Relaxed crystal structures

Fe8Ti3O16 (P-1), relaxed in r2SCAN+U:
{"group": "P-1", "cell": {"a": 6.028, "b": 5.938, "c": 8.559, "alpha": 88.78, "beta": 90.14, "gamma": 88.71}, "sites": [["Ti", "1a", 0, 0, 0], ["Ti", "2i", 0.7526, 0.4911, 0.6358], ["Fe", "1f", 0.5, 0, 0.5], ["Fe", "1b", 0, 0, 0.5], ["Fe", "1c", 0, 0.5, 0], ["Fe", "1e", 0.5, 0.5, 0], ["Fe", "2i", 0.7409, 0.7634, 0.2468], ["Fe", "2i", 0.7471, 0.2497, 0.2525], ["O", "2i", 0.5376, 1.0038, 0.2834], ["O", "2i", 0.221, 0.7354, -0.0083], ["O", "2i", 0.2248, 0.2496, 0.9837], ["O", "2i", 0.9826, 0.9831, 0.2306], ["O", "2i", 0.013, 0.5005, 0.7509], ["O", "2i", 0.7545, 0.2433, 0.512], ["O", "2i", 0.7486, 0.7401, 0.5024], ["O", "2i", 0.4974, 0.4826, 0.7514]]}

Fe16Ti7O32 (P-4), relaxed in r2SCAN+U:
{"group": "P-4", "cell": {"a": 8.56, "c": 8.518}, "sites": [["Ti", "1c", 0.5, 0.5, 0], ["Ti", "2g", 0, 0.5, 0.5043], ["Ti", "4h", 0.7534, 0.7488, 0.7542], ["Fe", "4h", 0.373, 0.3755, 0.3763], ["Fe", "4h", 0.3642, 0.1239, 0.1242], ["Fe", "4h", 0.1252, 0.3749, 0.1281], ["Fe", "4h", 0.1248, 0.1282, 0.3761], ["O", "4h", 0.1521, 0.1496, 0.1479], ["O", "4h", 0.6132, 0.6326, 0.1248], ["O", "4h", 0.6169, 0.1303, 0.6192], ["O", "4h", 0.3812, 0.1257, 0.3691], ["O", "4h", 0.6299, 0.6241, 0.6319], ["O", "4h", 0.6203, 0.869, 0.8821], ["O", "4h", 0.8843, 0.6182, 0.8727], ["O", "4h", 0.8687, 0.8707, 0.6216]]}
